Relaxed structures: Fm-3m Cu(110) on P63/mmc GaS(0001)

5 cells of Cu(110) on 4 of GaS(0001), with [001] along [11-20]; the film is strained by +0.2% and −1.8% in the plane and +0.5% along its normal. The learned potential PET-MAD placed the film on the substrate, for up to three pairs of terminations. DFT then relaxed up to 6 Å on each side of the interface, with the rest of the substrate held and the rest of the film rigid, and the same atoms of each slab alone.

The interface (Cu50Ga24S24), relaxed in r2SCAN+rVV10:
98
Lattice="3.5784 0 0 0 12.3959 0 0 0 48" pbc="T T F"
S 0 2.069 7.278
S 1.789 5.168 7.278
S 0 8.267 7.278
S 1.789 11.366 7.278
Ga 1.789 1.036 8.358
Ga 0 4.135 8.358
Ga 1.789 7.234 8.358
Ga 0 10.333 8.358
Ga 1.791 1.032 10.804
Ga 0.002 4.131 10.804
Ga 1.791 7.23 10.804
Ga 0.002 10.329 10.804
S 0 2.066 11.88
S 1.789 5.165 11.88
S 0 8.264 11.88
S 1.789 11.363 11.88
S 1.789 1.033 15.031
S 0 4.132 15.031
S 1.789 7.231 15.031
S 0 10.33 15.031
Ga 0 2.066 16.105
Ga 1.789 5.165 16.105
Ga 0 8.264 16.105
Ga 1.789 11.363 16.105
Ga 0 2.066 18.542
Ga 1.789 5.165 18.542
Ga 0 8.264 18.542
Ga 1.789 11.363 18.542
S 1.789 1.033 19.616
S 0 4.132 19.616
S 1.789 7.231 19.616
S 0 10.33 19.616
S 0 2.066 22.767
S 1.789 5.165 22.767
S 0 8.264 22.767
S 1.789 11.363 22.767
Ga 1.794 1.034 23.822
Ga 3.575 4.133 23.838
Ga 1.796 7.229 23.849
Ga 3.573 10.329 23.833
Ga 1.841 1.014 26.242
Ga 3.529 4.123 26.272
Ga 1.852 7.22 26.302
Ga 3.53 10.302 26.267
S 0.081 2.042 27.374
S 1.709 5.13 27.447
S 1.708 11.368 27.384
S 0.106 8.266 27.468
Cu 0.875 1.813 29.548
Cu 0.969 4.31 29.581
Cu 0.91 6.746 29.615
Cu 0.882 9.184 29.587
Cu 0.96 11.679 29.559
Cu 2.71 0.551 30.757
Cu 2.708 3.044 30.776
Cu 2.727 5.519 30.817
Cu 2.687 7.981 30.815
Cu 2.713 10.457 30.782
Cu 0.929 1.792 32.013
Cu 0.921 4.268 32.043
Cu 0.92 9.239 32.047
Cu 0.915 11.715 32.022
Cu 0.921 6.753 32.067
Cu 2.712 0.556 33.295
Cu 2.715 3.028 33.305
Cu 2.707 5.509 33.322
Cu 2.714 7.994 33.32
Cu 2.707 10.476 33.309
Cu 0.923 1.786 34.541
Cu 0.921 11.71 34.543
Cu 0.922 4.262 34.55
Cu 0.922 6.748 34.559
Cu 0.922 9.232 34.552
Cu 2.711 0.547 35.815
Cu 2.711 3.026 35.815
Cu 2.711 5.505 35.815
Cu 2.711 7.984 35.815
Cu 2.711 10.463 35.815
Cu 0.922 1.786 37.059
Cu 0.922 4.265 37.059
Cu 0.922 6.745 37.059
Cu 0.922 9.224 37.059
Cu 0.922 11.703 37.059
Cu 2.711 0.549 38.301
Cu 2.711 3.028 38.301
Cu 2.711 5.507 38.301
Cu 2.711 7.986 38.301
Cu 2.711 10.465 38.301
Cu 0.92 1.784 39.596
Cu 0.92 4.263 39.596
Cu 0.92 6.743 39.596
Cu 0.92 9.222 39.596
Cu 0.92 11.701 39.596
Cu 2.709 0.543 40.741
Cu 2.709 3.022 40.741
Cu 2.709 5.502 40.741
Cu 2.709 7.981 40.741
Cu 2.709 10.46 40.741

The strained slab of Fm-3m Cu(110) alone (Cu50), relaxed in r2SCAN+rVV10:
50
Lattice="3.5784 0 0 0 12.3959 0 0 0 25.6" pbc="T T F"
Cu 0.929 1.79 7.185
Cu 0.929 4.27 7.185
Cu 0.929 6.748 7.186
Cu 0.929 9.227 7.185
Cu 0.929 11.707 7.185
Cu 2.718 0.551 8.326
Cu 2.718 3.03 8.326
Cu 2.718 5.509 8.327
Cu 2.718 7.988 8.327
Cu 2.718 10.467 8.326
Cu 0.929 1.791 9.647
Cu 0.929 4.27 9.647
Cu 0.929 6.749 9.648
Cu 0.929 9.228 9.647
Cu 0.929 11.707 9.647
Cu 2.719 0.552 10.892
Cu 2.719 3.031 10.892
Cu 2.719 5.51 10.893
Cu 2.718 7.989 10.893
Cu 2.719 10.468 10.892
Cu 0.929 1.791 12.161
Cu 0.929 4.27 12.161
Cu 0.929 6.75 12.161
Cu 0.93 9.229 12.161
Cu 0.929 11.708 12.161
Cu 2.719 0.552 13.427
Cu 2.719 3.031 13.427
Cu 2.719 5.51 13.427
Cu 2.719 7.989 13.427
Cu 2.719 10.469 13.427
Cu 0.929 1.792 14.671
Cu 0.929 4.271 14.671
Cu 0.929 6.75 14.671
Cu 0.929 9.229 14.671
Cu 0.929 11.708 14.671
Cu 2.719 0.554 15.913
Cu 2.719 3.033 15.913
Cu 2.719 5.512 15.913
Cu 2.719 7.992 15.913
Cu 2.719 10.471 15.913
Cu 0.928 1.79 17.208
Cu 0.928 4.269 17.208
Cu 0.928 6.748 17.208
Cu 0.928 9.227 17.208
Cu 0.928 11.706 17.208
Cu 2.716 0.548 18.352
Cu 2.716 3.028 18.352
Cu 2.716 5.507 18.352
Cu 2.716 7.986 18.352
Cu 2.716 10.465 18.352
